Relaxed surfaces of SnZn2GeRu4 (P4/mmm)

Miller indices refer to the conventional cell with roughly a = 4.3 Å, c = 6.1 Å. A slab's termination, or an adsorbate's site, needn't be the most stable one. Unless it was free, the lattice is the bulk crystal's, which may come from another functional.

A (100) slab (3 Ge, 12 Ru, 3 Sn and 6 Zn atoms, net moment 5.7 μB), relaxed in r2SCAN+rVV10 with the first 8 atoms held:
24
Lattice="4.282 0 0 0 6.1098 0 0 0 25.1251" pbc="T T F"
Sn 0 0 11.492
Ru 2.141 1.613 11.492
Zn 0 3.055 11.492
Ru 2.141 4.497 11.492
Zn 2.141 0 13.633
Ru 0 1.613 13.633
Ge 2.141 3.055 13.633
Ru 0 4.497 13.633
Sn 0 0 6.966
Zn 0 3.055 7.003
Ru 2.141 1.644 7.422
Ru 2.141 4.466 7.422
Ru 0 1.6 9.258
Ru 0 4.509 9.258
Zn 2.141 0 9.427
Ge 2.141 3.055 9.48
Sn 0 0 15.758
Ru 2.141 1.606 15.771
Zn 0 3.055 15.76
Ru 2.141 4.503 15.771
Ru 0 1.603 17.869
Ge 2.141 3.055 17.875
Ru 0 4.506 17.869
Zn 2.141 0 17.997

A (112) slab (5 Ge, 20 Ru, 5 Sn and 10 Zn atoms, net moment 10.3 μB), relaxed in r2SCAN+rVV10:
40
Lattice="6.0557 0 0 0 8.6024 0 0 0 23.1419" pbc="T T F"
Zn 3.028 0.132 7.078
Sn 0 4.42 7.067
Zn 3.028 4.247 7.202
Ru 1.418 2.113 7.335
Ru 4.638 2.113 7.335
Ge 0 8.565 7.286
Ru 1.645 6.559 7.434
Ru 4.411 6.559 7.434
Ru 1.533 0.003 9.334
Ru 4.523 0.003 9.334
Sn 3.028 2.235 9.434
Ru 1.48 4.425 9.432
Ru 4.576 4.425 9.432
Zn 0 6.524 9.427
Zn 0 2.214 9.479
Ge 3.028 6.492 9.527
Ru 1.508 6.461 11.521
Ru 4.548 6.461 11.521
Sn 0 0.077 11.571
Zn 3.028 0.077 11.571
Ru 1.508 2.294 11.621
Ru 4.548 2.294 11.621
Ge 0 4.378 11.571
Zn 3.028 4.378 11.571
Ge 3.028 2.263 13.615
Zn 0 2.232 13.715
Ru 1.48 4.33 13.71
Ru 4.576 4.33 13.71
Zn 0 6.541 13.663
Sn 3.028 6.521 13.708
Ru 1.533 0.15 13.808
Ru 4.523 0.15 13.808
Ru 1.645 2.197 15.708
Ru 4.411 2.197 15.708
Ru 1.418 6.643 15.807
Ru 4.638 6.643 15.807
Ge 0 0.191 15.856
Zn 3.028 4.508 15.939
Zn 3.028 0.021 16.064
Sn 0 4.335 16.075

A (111) slab (8 Ge, 32 Ru, 8 Sn and 16 Zn atoms, net moment 12.9 μB), relaxed in r2SCAN+rVV10:
64
Lattice="6.0557 0 0 0 13.6379 0 0 0 25.272" pbc="T T F"
Zn 3.028 1.287 7.237
Ge 0 1.036 7.514
Ru 1.668 12.949 8.128
Ru 4.387 12.949 8.128
Ru 1.251 6.363 8.199
Ru 4.805 6.363 8.199
Sn 3.028 4.238 8.335
Sn 0 10.841 8.279
Zn 0 4.069 8.52
Zn 3.028 10.648 8.465
Ru 1.549 2.094 9.136
Ru 4.507 2.094 9.136
Ru 1.361 8.689 9.182
Ru 4.694 8.689 9.182
Zn 0 0.098 9.978
Zn 3.028 6.904 10.006
Ge 3.028 0.129 10.076
Ge 0 6.836 10.307
Ru 1.54 4.885 10.579
Ru 4.516 4.885 10.579
Ru 1.479 11.695 10.554
Ru 4.576 11.695 10.554
Sn 0 2.781 11.237
Zn 3.028 2.776 11.239
Zn 0 9.586 11.213
Sn 3.028 9.582 11.158
Ru 1.5 0.681 11.984
Ru 4.556 0.681 11.984
Ru 1.549 7.515 12.062
Ru 4.507 7.515 12.062
Ge 0 12.35 12.609
Zn 3.028 12.342 12.585
Zn 0 5.523 12.687
Ge 3.028 5.515 12.663
Ru 1.479 10.349 13.21
Ru 4.577 10.349 13.21
Ru 1.528 3.546 13.288
Ru 4.528 3.546 13.288
Sn 3.028 1.445 14.035
Zn 0 1.45 14.033
Sn 0 8.283 14.114
Zn 3.028 8.279 14.059
Ru 1.549 6.17 14.718
Ru 4.507 6.17 14.718
Ru 1.488 12.979 14.693
Ru 4.568 12.979 14.693
Ge 3.028 11.029 14.965
Ge 0 4.098 15.196
Zn 3.028 4.128 15.294
Zn 0 10.961 15.266
Ru 1.479 2.132 16.136
Ru 4.576 2.132 16.136
Ru 1.666 9.176 16.09
Ru 4.389 9.176 16.09
Zn 3.028 0.158 16.752
Zn 0 7.216 16.807
Sn 0 13.626 16.937
Sn 3.028 7.023 16.993
Ru 1.359 4.915 17.144
Ru 4.696 4.915 17.144
Ru 1.777 11.501 17.073
Ru 4.278 11.501 17.073
Ge 3.028 3.191 17.758
Zn 0 2.94 18.035

A (101) slab (3 Ge, 12 Ru, 3 Sn and 6 Zn atoms, net moment 5.2 μB), relaxed in r2SCAN+rVV10 with the first 10 atoms held:
24
Lattice="4.282 0 0 0 7.461 0 0 0 24.8421" pbc="T T F"
Ru 0 2.454 10.619
Ru 2.141 6.324 10.717
Zn 0 0.044 11.544
Zn 2.141 3.775 11.544
Ru 2.141 1.225 12.372
Ru 0 5.095 12.47
Sn 0 2.546 13.298
Ge 2.141 6.276 13.298
Ru 0 7.457 14.125
Ru 2.141 3.866 14.223
Ru 2.141 1.219 7.719
Zn 0 2.755 7.802
Zn 2.141 6.098 8.052
Ru 0 0.258 8.655
Ru 2.141 3.614 8.915
Sn 0 5.067 9.683
Ge 2.141 1.279 10.037
Zn 0 5.07 14.937
Zn 2.141 1.261 15.119
Ru 0 2.675 15.993
Ru 2.141 6.112 16.027
Ge 2.141 3.665 16.789
Sn 0 0.216 16.905
Ru 0 5.018 17.368
